Relaxed structures: amorphous Si60Al24La16 oxynitride with 53% N

A learned potential made each cell by melting and quenching, and DFT then relaxed it at 0 K.

A cell of the glass, with its volume free (Al10La6N30O27Si24), relaxed in r2SCAN+rVV10:
97
Lattice="10.5754 0 0 0 10.5754 0 0 0 10.5754" pbc="T T T"
Si 3.181 4.658 0.03
O 4.746 4.481 0.291
N 4.802 10.025 0.58
Si 5.346 8.45 0.873
N 3.514 1.592 1.062
La 9.478 2.781 1.066
Si 6.115 4.88 1.061
O 7.953 0.898 1.249
Al 6.454 1.88 1.309
La 0.371 6.104 1.322
O 2.387 4.172 1.38
Si 8.3 7.701 1.621
La 0.645 10.234 1.582
O 1.041 1.944 1.723
N 7.018 3.537 1.673
O 4.005 7.821 1.665
N 6.797 8.507 1.813
Si 4.297 0.353 1.963
Si 2.504 2.617 1.985
O 8.701 6.186 1.968
O 10.349 4.284 2.447
O 5.667 0.984 2.641
N 5.878 5.584 2.623
N 9.534 8.584 2.59
O 1.549 8.196 2.955
Si 3.221 8.415 2.964
Si 6.833 4.271 3.234
N 3.415 10.099 3.175
O 9.948 0.908 3.366
La 7.66 10.261 3.353
O 3.078 2.69 3.496
Si 10.545 7.973 3.882
Si 9.947 4.802 3.965
Al 5.035 6.218 4.112
N 8.283 4.436 4.163
N 0.121 6.321 4.226
O 3.819 7.522 4.169
N 6.031 3.337 4.431
Si 10.028 1.897 4.639
Al 4.154 3.272 4.784
N 0.151 3.478 4.779
O 3.986 5.085 4.935
O 5.61 9.548 4.873
Al 4.033 10.37 4.958
N 8.433 1.84 5.284
Si 7.525 3.356 5.3
N 0.082 8.929 5.348
O 6.243 6.886 5.432
O 0.765 1.401 5.714
O 4.376 1.428 5.719
La 2.25 6.798 5.918
Si 6.343 8.514 5.9
N 7.887 9.22 5.877
Si 1.098 3.093 6.138
N 2.884 9.574 6.131
Al 1.155 10.249 6.189
O 2.677 3.501 6.33
Al 7.987 0.53 6.496
Si 9.426 8.972 6.622
N 7.324 4.107 6.8
Al 6.424 5.728 6.954
Si 4.94 1.463 7.314
O 5.588 8.574 7.344
N 9.434 10.551 7.415
N 6.666 1.213 7.486
N 0.282 3.683 7.491
N 4.678 5.983 7.69
Al 3.8 4.313 7.804
O 9.755 7.936 7.796
Si 6.81 2.927 7.929
N 5.088 3.066 7.892
Si 2.961 9.831 7.865
N 1.531 6.178 8.086
O 7.393 6.635 8.092
N 1.357 10.344 8.065
N 4.064 0.456 8.36
Si 4.817 7.542 8.411
N 3.263 8.282 8.641
Si 10.491 0.304 8.742
Si 9.747 3.322 8.739
Si 1.114 4.654 8.707
O 8.133 3.002 8.977
N 2.623 3.96 9.189
O 10.32 1.861 9.273
Si 2.134 7.186 9.293
Al 9.944 8.325 9.488
Si 7.254 6.843 9.673
La 7.382 10.295 9.812
N 10.38 4.475 9.865
N 5.749 7.74 9.894
Al 4.354 0.955 10.098
N 9.928 10.068 10.118
O 5.982 1.659 10.218
O 0.935 7.88 10.177
O 7.031 5.439 10.431
N 8.513 7.717 10.422
O 2.748 6.253 10.532

A cell of the glass, with its volume free (Al10La7N31O27Si24), relaxed in r2SCAN+rVV10:
99
Lattice="10.6639 0 0 0 10.6639 0 0 0 10.6639" pbc="T T T"
N 1.503 2.162 0.137
Al 7.495 3.033 0.133
O 9.585 8.128 0.197
N 4.565 9.251 0.155
O 4.071 1.149 0.287
Si 5.083 5.014 0.314
Al 0.558 7.148 0.336
N 10.366 5.529 0.634
La 2.176 10.183 0.584
Si 8.351 0.279 0.741
N 6.995 1.373 0.835
Al 3.26 2.63 0.784
Al 5.47 0.2 0.921
Si 4.023 7.81 0.866
N 9.96 0.525 1.321
O 7.465 6.798 1.304
N 2.121 7.692 1.295
Si 8.559 8.049 1.525
O 7.729 9.483 1.458
Si 0.447 1.737 1.567
Si 9.796 4.61 1.932
N 8.087 4.103 1.993
N 5.414 4.975 1.984
N 10.597 3.164 2.281
Si 7.038 5.474 2.322
O 2.79 5.375 2.424
N 3.527 2.947 2.49
N 4.33 7.576 2.506
N 1.614 0.999 2.636
O 5.431 0.089 2.687
Si 2.761 6.956 2.844
Si 4.064 4.47 2.936
N 9.338 7.969 2.996
O 7.988 0.967 3.377
Al 7.979 2.799 3.41
N 10.168 5.26 3.515
Si 2.55 2.104 3.61
Si 6.376 0.986 3.723
La 5.947 8.537 3.665
N 7.426 6.135 3.835
La 10.289 10.278 3.756
Si 0.063 3.651 3.929
N 6.242 2.65 4.036
Si 9.151 6.586 3.973
O 1.302 8.938 4.18
O 9.381 2.84 4.609
N 1.5 3.107 4.555
N 4.368 4.564 4.633
N 2.606 6.792 4.593
N 3.697 1.743 4.867
O 3.762 9.168 5.041
N 6.057 0.055 5.112
Si 4.946 2.972 5.125
Si 2.32 8.358 5.289
Al 4.207 0.123 5.462
Si 3.542 5.726 5.615
O 9.338 6.789 5.589
O 8.718 10.107 5.834
La 7.051 6.18 6.164
O 6.598 8.494 6.187
Si 7.11 10.032 6.212
N 0.76 0.267 6.293
Al 1.742 3.328 6.341
Al 9.347 2.803 6.433
O 4.628 6.585 6.486
O 0.06 3.839 6.633
O 7.932 3.8 6.607
O 2.509 4.915 6.628
N 5.323 2.944 6.791
N 1.883 8.105 6.915
Si 9.944 10.501 6.996
O 3.603 0.123 7.141
La 0.354 6.166 7.082
Si 1.953 0.45 7.476
N 9.202 1.321 7.535
Si 6.679 3.515 7.608
O 6.751 0.026 7.689
N 2.071 2.199 7.895
N 10.034 9.061 7.964
O 6.4 5.054 8.126
La 5.038 8.189 8.33
Si 1.065 8.768 8.269
Si 7.898 0.991 8.586
La 4.643 1.638 8.631
N 7.002 2.446 8.925
O 9.1 5.532 8.879
N 7.213 7.691 8.913
N 1.77 10.193 8.907
O 0.707 4.234 9.139
Si 1.297 2.739 9.269
Al 7.403 5.956 9.318
O 1.032 7.459 9.318
Al 8.706 8.774 9.261
N 8.322 10.523 9.751
Si 9.96 4.634 9.927
O 9.213 3.269 10.311
O 4.119 3.821 10.412
O 6.659 4.75 10.484
O 4.51 6.51 10.509

A cell of the glass, with its volume free (Al9La7N30O27Si24), relaxed in r2SCAN+rVV10:
97
Lattice="10.7193 0 0 0 10.7193 0 0 0 10.7193" pbc="T T T"
N 3.757 0.046 0.188
La 0.692 5.338 0.365
N 7.074 8.273 0.834
La 7.88 10.417 0.811
N 8.407 5.806 0.998
N 4.196 2.919 1.215
N 9.525 3.344 1.171
Si 3.846 4.66 1.22
O 10.409 0.826 1.501
Si 0.611 8.265 1.508
Si 8.16 7.335 1.711
Si 3.094 10.425 1.84
Si 8.464 4.432 1.947
N 9.681 8.365 2.012
N 1.596 9.559 1.968
N 2.355 4.386 2.15
O 6.24 0.486 2.187
N 2.295 1.22 2.165
O 4.821 5.509 2.172
O 1.171 6.837 2.152
Si 9.817 2.146 2.309
Si 2.924 2.748 2.471
O 7.097 3.71 2.487
Al 0.849 0.297 2.777
Al 6.831 2.059 2.997
N 4.039 9.843 3.105
N 8.555 1.419 3.182
O 9.279 4.754 3.346
O 0.165 2.738 3.444
Al 1.874 5.764 3.438
N 7.967 7.207 3.471
Si 5.427 10.717 3.58
Si 9.353 8.234 3.673
Al 4.691 5.675 3.937
O 3.225 2.738 4.077
N 8.436 9.501 4.243
O 10.716 0.131 4.329
N 5.648 1.564 4.302
Si 9.031 0.317 4.425
N 3.206 6.644 4.382
O 5.684 7.132 4.415
Al 4.318 8.401 4.359
Si 10.261 3.933 4.455
Si 7.065 8.304 4.619
N 0.67 5.183 4.748
O 10.537 7.806 4.691
N 5.914 9.569 4.729
Si 4.563 2.677 5.026
La 7.464 5.149 5.002
N 5.18 4.284 5.116
N 9.115 3.402 5.58
Si 0.215 6.536 5.699
O 8.494 0.787 5.909
O 3.623 8.702 6.012
O 7.526 7.834 6.13
La 1.561 9.835 6.22
Al 3.148 6.974 6.257
O 1.459 7.296 6.429
N 4.307 1.969 6.559
Si 8.646 2.255 6.718
La 6.035 0.031 6.872
N 9.804 6.172 6.902
O 7.075 5.358 7.206
Al 8.105 6.811 7.425
N 1.719 1.262 7.569
O 0.876 4.021 7.562
N 7.188 2.205 7.675
La 5.229 4.155 7.716
O 9.886 1.97 7.751
O 3.812 6.204 7.78
Si 3.369 1.518 7.878
Si 0.69 2.484 8.034
Si 10.687 5.326 8.138
O 3.834 10.608 8.225
O 0.967 9.253 8.276
N 1.114 6.305 8.951
N 3.77 2.459 9.206
N 7.907 7.146 9.167
Si 1.342 7.944 9.226
N 9.662 4.633 9.335
N 5.889 9.325 9.276
Si 7.155 2.352 9.376
Si 3.857 6.656 9.406
N 3.145 8.218 9.531
Si 4.247 9.633 9.551
O 0.605 2.436 9.737
O 7.005 3.94 9.793
Al 8.082 5.447 9.879
O 5.414 6.691 9.852
Si 6.595 7.893 9.923
O 8.503 1.643 10.012
Al 9.673 2.964 10.096
La 1.18 0.111 10.178
O 6.029 1.514 10.261
O 3.372 5.433 10.508
Si 4.398 1.801 10.607
N 0.487 8.373 10.587

A cell of the glass, with its volume free (Al10La6N32O28Si26), relaxed in r2SCAN+rVV10:
102
Lattice="10.7445 0 0 0 10.7445 0 0 0 10.7445" pbc="T T T"
O 6.6 3.289 0.026
Al 3.76 10.596 0.005
Si 6.48 6.922 0.143
N 2.009 0.063 0.416
Si 6.349 1.445 0.513
N 7.73 5.87 0.458
N 1.198 5.094 0.581
N 4.683 1.407 0.79
Si 1.158 9.482 0.841
Al 1.115 1.532 0.954
O 4.31 4.164 0.953
Si 7.622 4.321 1.01
O 4.257 9.252 0.982
La 9.714 7.257 1.129
N 9.158 3.653 1.218
N 2.312 2.715 1.629
N 5.627 7.131 1.616
N 10.21 1.107 1.745
N 7.407 1.409 1.808
Si 3.963 2.715 1.759
O 8.677 9.275 1.799
Si 8.963 2.203 2.07
Si 4.9 8.56 2.237
Si 1.331 5.22 2.278
N 0.514 9.398 2.396
Si 9.831 10.324 2.404
N 6.888 4.596 2.718
O 2.819 5.561 2.825
Si 6.436 6.349 2.892
N 0.249 6.441 2.894
O 3.585 8.065 3.132
O 7.76 7.201 3.256
N 5.938 9.381 3.28
N 4.536 2.947 3.421
Al 7.767 8.947 3.409
O 0.673 4.138 3.522
Al 7.406 1.065 3.677
N 8.586 2.533 3.771
Si 5.467 4.276 3.855
Si 3.487 6.59 3.913
N 8.841 10.481 3.88
N 5.1 5.944 3.983
Si 7.936 4.014 4.139
Si 10.545 5.456 4.144
N 8.915 5.299 4.602
La 1.949 9.363 4.59
Al 4.506 1.766 4.812
N 6.05 0.753 4.947
O 0.318 0.954 4.913
Si 5.809 9.756 4.944
O 3.009 0.884 5.114
N 6.537 3.955 5.22
N 2.538 6.995 5.228
Si 9.806 10.742 5.287
La 1.254 2.86 5.445
O 7.229 9.003 5.427
O 10.542 9.358 5.736
O 0.191 5.42 5.82
O 4.571 9.219 5.816
Si 9.326 5.678 6.268
O 8.861 0.684 6.436
O 4.227 2.586 6.472
Si 6.763 4.827 6.731
O 3.185 4.889 6.731
Si 2.713 6.519 6.819
Al 3.065 0.644 6.912
O 9.124 7.185 6.862
Al 7.542 8.137 6.943
N 6.53 6.466 6.951
N 8.414 4.451 7.07
O 2.486 9.697 7.077
La 6.483 1.557 7.282
O 4.613 0.218 7.618
O 10.67 2.98 7.554
Si 4.009 3.79 7.614
O 2.108 1.871 7.669
N 3.909 7.394 7.7
Si 4.177 9.234 7.671
O 5.727 4.037 7.802
O 1.518 6.737 7.931
La 0.22 8.746 8.041
Si 9.15 0.547 8.134
Si 9.197 3.472 8.234
Si 5.497 7.031 8.16
N 6.002 8.719 8.17
N 8.357 9.765 8.364
N 0.023 0.379 8.488
Si 0.751 1.88 8.592
N 8.403 2.022 8.626
N 3.609 3.821 9.237
O 3.702 9.422 9.327
O 9.615 4.551 9.353
Si 7.004 9.53 9.354
N 5.427 6.238 9.71
O 6.51 0.257 10.027
La 2.838 7.111 10.02
N 0.866 2.614 10.119
Al 5.137 4.363 10.136
N 0.807 8.256 10.522
O 7.177 8.361 10.483
Al 2.394 3.672 10.707
Al 10.507 4.011 10.718

A cell of the glass, with its volume free (Al10La7N31O27Si24), relaxed in r2SCAN+rVV10:
99
Lattice="10.7332 0 0 0 10.7332 0 0 0 10.7332" pbc="T T T"
Al 3.587 1.584 0.157
N 2.274 2.953 0.198
Si 3.694 3.921 0.306
La 0.803 4.879 0.305
Si 6.825 6.002 0.405
N 7.311 4.404 0.642
N 1.648 9.665 0.657
N 7.6 1.977 0.774
N 8.2 6.938 0.812
O 3.121 7.368 0.838
La 7.504 10.465 0.828
Si 8.713 3.332 0.922
Si 10.729 9.028 0.896
O 9.773 10.329 1.106
O 5.623 6.651 1.331
Si 2.941 8.837 1.526
La 0.625 1.498 1.588
N 4.544 9.44 1.803
N 3.635 1.404 1.994
N 3.956 4.265 1.972
N 9.862 3.884 2.066
Al 3.631 6.095 2.133
N 10.372 7.942 2.169
Al 8.642 7.303 2.564
Al 5.631 8.006 2.554
N 1.748 5.961 2.696
Si 4.451 0.127 2.763
Si 3.469 2.897 2.886
N 2.182 8.648 3.042
Si 0.968 7.468 3.056
N 7.351 8.575 3.114
O 5.89 0.546 3.288
O 1.803 2.94 3.278
O 1.085 0.327 3.447
O 4.448 7.023 3.475
Si 9.386 4.38 3.579
O 8.547 5.842 3.732
Si 2.041 9.972 4.093
O 8.208 0.395 4.214
O 3.6 10.552 4.206
N 8.192 3.35 4.268
O 4.087 2.794 4.4
Si 1.449 5.587 4.362
Si 7.77 9.521 4.498
Si 0.853 2.899 4.631
N 0.118 4.46 4.582
N 0.492 7.046 4.687
Si 8.638 1.835 4.902
N 10.323 1.845 5.148
Al 7.417 4.841 5.131
O 5.784 5.24 5.119
Al 4.408 6.261 5.081
O 9.275 8.998 5.13
N 2.808 5.305 5.323
La 5.452 1.087 5.517
N 1.428 9.376 5.59
Si 10.731 8.359 5.658
Al 3.331 3.619 5.85
N 6.615 9.553 5.791
N 1.724 2.747 6.097
O 7.848 1.742 6.377
O 4.563 7.456 6.367
Si 0.366 1.916 6.704
N 8.204 4.804 6.817
Si 5.837 8.388 6.828
Si 1.864 10.077 7.046
O 3.367 10.729 7.031
O 4.486 3.25 7.063
La 10.515 5.363 7.061
O 7.078 7.405 7.245
O 0.67 0.436 7.297
N 10.379 7.983 7.271
Al 8.249 3.071 7.564
La 8.435 9.784 7.674
N 10.139 2.699 7.87
O 5.494 0.983 8.087
Al 7.437 5.912 8.132
N 5.202 9.074 8.281
Al 5.325 2.717 8.445
Si 4.416 10.536 8.37
N 1.793 9.168 8.547
Si 0.588 7.915 8.683
O 1.301 6.431 8.776
N 7.011 3.23 8.858
O 8.957 6.27 9.032
La 3.908 7.118 9.088
O 8.896 0.687 9.189
Si 10.082 1.781 9.36
O 6.277 6.137 9.55
N 3.453 0.196 9.739
O 7.934 8.808 9.681
O 0.708 0.818 9.809
Si 1.858 10.356 9.828
Si 8.845 7.522 10.109
O 3.426 5.24 10.188
N 10.456 8.153 10.157
N 4.906 2.841 10.334
N 9.99 2.973 10.541
Si 6.661 3.052 10.527

A cell of the glass, with its volume free (Al10La6N30O27Si24), relaxed in r2SCAN+rVV10:
97
Lattice="10.75 0 0 0 10.75 0 0 0 10.75" pbc="T T T"
Si 9.668 10.675 0.119
N 2.943 0.846 0.163
N 0.659 2.657 0.199
Si 1.249 6.401 0.437
O 3.314 3.532 0.477
Si 1.705 3.994 0.462
Si 4.039 2.083 0.626
O 2.224 7.641 0.676
O 8.743 3.521 0.788
Al 7.082 2.796 0.993
Si 5.732 5.966 1.354
Si 3.103 0.057 1.745
N 6.404 4.416 1.683
N 1.196 5.166 1.686
N 6.83 7.235 1.84
N 9.644 0.009 1.85
La 8.858 5.629 1.925
Al 3.345 7.729 1.99
N 4.05 1.519 2.233
O 4.335 6.266 2.167
N 4.019 9.422 2.238
N 6.983 1.716 2.518
N 1.62 0.191 2.556
Si 0.189 10.161 2.721
Al 8.242 0.377 3.103
Si 5.433 1.449 3.233
N 0.165 3.31 3.329
O 7.678 9.443 3.273
Al 6.581 3.758 3.423
Si 0.886 4.826 3.354
Si 6.958 8.004 3.409
O 2.489 7.41 3.5
N 0.208 8.869 3.83
O 10.602 6.093 3.904
Si 4.474 9.583 3.938
N 8.326 4.064 4.019
La 2.135 2.052 4.137
O 7.99 6.825 4.118
O 5.257 2.834 4.181
O 2.26 4.493 4.168
N 5.231 0.261 4.334
Si 9.682 3.035 4.422
N 9.293 1.31 4.506
O 6.154 5.165 4.543
N 5.509 8.218 4.481
Si 1.836 8.523 4.511
La 3.989 5.873 4.703
N 2.983 9.661 4.837
Si 10.442 7.493 4.888
Si 7.728 5.367 4.989
N 1.19 7.578 5.779
O 7.515 10.722 5.835
O 10.227 3.397 5.928
O 9.351 7.783 6.017
Si 8.828 0.964 6.104
O 3.065 1.414 6.318
La 5.759 1.524 6.339
Si 5.46 8.255 6.337
Al 3.105 10.312 6.534
N 8.087 5.277 6.601
O 4.609 6.9 6.681
O 4.734 9.663 6.843
N 8.171 2.219 7.191
Al 9.112 3.852 7.239
Al 8.279 6.961 7.195
N 6.891 8.173 7.234
Al 7.655 9.782 7.317
O 1.644 10.084 7.341
O 3.473 3.802 7.412
N 9.385 0.005 7.53
Si 1.067 7.385 7.471
O 0.198 6.022 7.631
Si 3.167 2.254 7.788
O 2.446 7.362 8.254
Al 0.258 10.167 8.29
N 4.519 1.497 8.409
Si 8.365 1.129 8.538
O 0.019 8.383 8.46
N 6.919 0.223 8.599
O 1.841 1.975 8.683
La 3.847 5.722 8.731
O 8.536 7.043 8.944
N 9.709 3.886 9.003
Al 0.029 5.311 9.185
Si 5.489 0.656 9.439
Si 9.696 7.899 9.701
N 0.419 0.013 10.031
N 1.712 5.193 9.992
Si 1.477 1.306 10.157
N 8.877 1.402 10.153
La 6.61 8.439 10.244
N 8.931 9.244 10.331
O 5.165 10.126 10.335
Si 9.751 2.908 10.366
O 5.444 6.269 10.5
O 5.628 2.02 10.726
N 10.402 6.679 10.653
